Hexagonal Y2TlAs3 from first principles

This crystal was derived from Y2GaAs3 (P-6m2; itself a randomly generated crystal) by replacing Ga by Tl.

The geometry is from PBEsol (GPAW, 550 eV cutoff) under symmetry constraints. Values from the machine-learned potential PET-MAD-S 1.6 follow a separate relaxation.

Computing times, on virtual CPUs of a shared server
Method | k-points | One run
PBEsol (GPAW) | 12×12×4 | 2.4 min on 2 CPUs
PET-MAD-S 1.6 | n/a | under 1 s on 1 CPU
One run is the wall time to compute the 6-atom cell from scratch, at fixed geometry with those k-points, plus any analysis of its bands, orbitals and charges, which differs between methods.

A machine-learned potential finds that this structure, once disturbed, distorts and gains at least 41 meV per atom. The density of states is a broadened average over interpolated bands, and can be 20% or more from the value at the Fermi level itself.

data_Y2TlAs3
_symmetry_space_group_name_H-M 'P-6m2'
_symmetry_Int_Tables_number 187
_cell_length_a 4.062
_cell_length_b 4.062
_cell_length_c 10.322
_cell_angle_alpha 90
_cell_angle_beta 90
_cell_angle_gamma 120
loop_
_atom_site_label
_atom_site_fract_x
_atom_site_fract_y
_atom_site_fract_z
Tl1 0.6667 0.3333 0.5
As1 0 0 0
As2 0.3333 0.6667 0.3286
Y1 0.6667 0.3333 0.1717

Property | PBEsol | PET-MAD-S 1.6
Formation energy (eV/atom) | −0.780 | −0.940
Volume per atom (Å³) | 24.59 | 25.54
Density of states at E_F (states/eV per atom) | 0.32 | n/a

It has no band gap in PBEsol, and the states at the Fermi level are mainly As p and Y d.

At 0 K, PET-MAD-S 1.6 finds it unstable against strain.